Relaxed crystal structures

WH (P63/mmc), relaxed in r2SCAN:
{"group": "P6_3/mmc", "cell": {"a": 2.926, "c": 4.734}, "sites": [["W", "2c", "1/3", "2/3", 0.25], ["H", "2a", 0, 0, 0]]}

NaTe (P63/mmc), relaxed in r2SCAN:
{"group": "P6_3/mmc", "cell": {"a": 4.897, "c": 6.22}, "sites": [["Na", "2c", "1/3", "2/3", 0.25], ["Te", "2a", 0, 0, 0]]}

KTe (P63/mmc), relaxed in r2SCAN:
{"group": "P6_3/mmc", "cell": {"a": 5.574, "c": 6.189}, "sites": [["K", "2c", "1/3", "2/3", 0.25], ["Te", "2a", 0, 0, 0]]}

RbTe (P63/mmc), relaxed in PBE:
{"group": "P6_3/mmc", "cell": {"a": 5.902, "c": 6.254}, "sites": [["Rb", "2c", "1/3", "2/3", 0.25], ["Te", "2a", 0, 0, 0]]}

KPo (P63/mmc), relaxed in PBE:
{"group": "P6_3/mmc", "cell": {"a": 5.744, "c": 6.527}, "sites": [["K", "2c", "1/3", "2/3", 0.25], ["Po", "2a", 0, 0, 0]]}

BaBi (P63/mmc), relaxed in PBE:
{"group": "P6_3/mmc", "cell": {"a": 5.548, "c": 6.883}, "sites": [["Ba", "2c", "1/3", "2/3", 0.25], ["Bi", "2a", 0, 0, 0]]}

SrBi (P63/mmc), relaxed in PBE:
{"group": "P6_3/mmc", "cell": {"a": 5.23, "c": 6.815}, "sites": [["Sr", "2c", "1/3", "2/3", 0.25], ["Bi", "2a", 0, 0, 0]]}

CaBi (P63/mmc), relaxed in PBE:
{"group": "P6_3/mmc", "cell": {"a": 4.952, "c": 6.655}, "sites": [["Ca", "2c", "1/3", "2/3", 0.25], ["Bi", "2a", 0, 0, 0]]}

CaSb (P63/mmc), relaxed in r2SCAN:
{"group": "P6_3/mmc", "cell": {"a": 4.865, "c": 6.334}, "sites": [["Ca", "2c", "1/3", "2/3", 0.25], ["Sb", "2a", 0, 0, 0]]}
